Relaxed crystal structures

Ag2BeSnS4 (I-42m), relaxed in r2SCAN:
{"group": "I-42m", "cell": {"a": 5.254, "c": 12.263}, "sites": [["Ag", "4d", 0, 0.5, 0.25], ["Be", "2a", 0, 0, 0], ["Sn", "2b", 0, 0, 0.5], ["S", "8i", 0.2259, 0.2259, 0.108]]}

Ag2BeSnS4 (I-4), relaxed in r2SCAN:
{"group": "I-4", "cell": {"a": 5.732, "c": 10.334}, "sites": [["Ag", "2a", 0, 0, 0], ["Sn", "2b", 0, 0, 0.5], ["Ag", "2c", 0, 0.5, 0.25], ["Be", "2d", 0, 0.5, 0.75], ["S", "8g", 0.2919, 0.2275, 0.1368]]}

Cd3BeS4 (I-42m), relaxed in r2SCAN:
{"group": "I-42m", "cell": {"a": 5.635, "c": 11.125}, "sites": [["Cd", "2a", 0, 0, 0], ["Cd", "4d", 0, 0.5, 0.25], ["Be", "2b", 0, 0, 0.5], ["S", "8i", 0.2184, 0.2184, 0.3887]]}
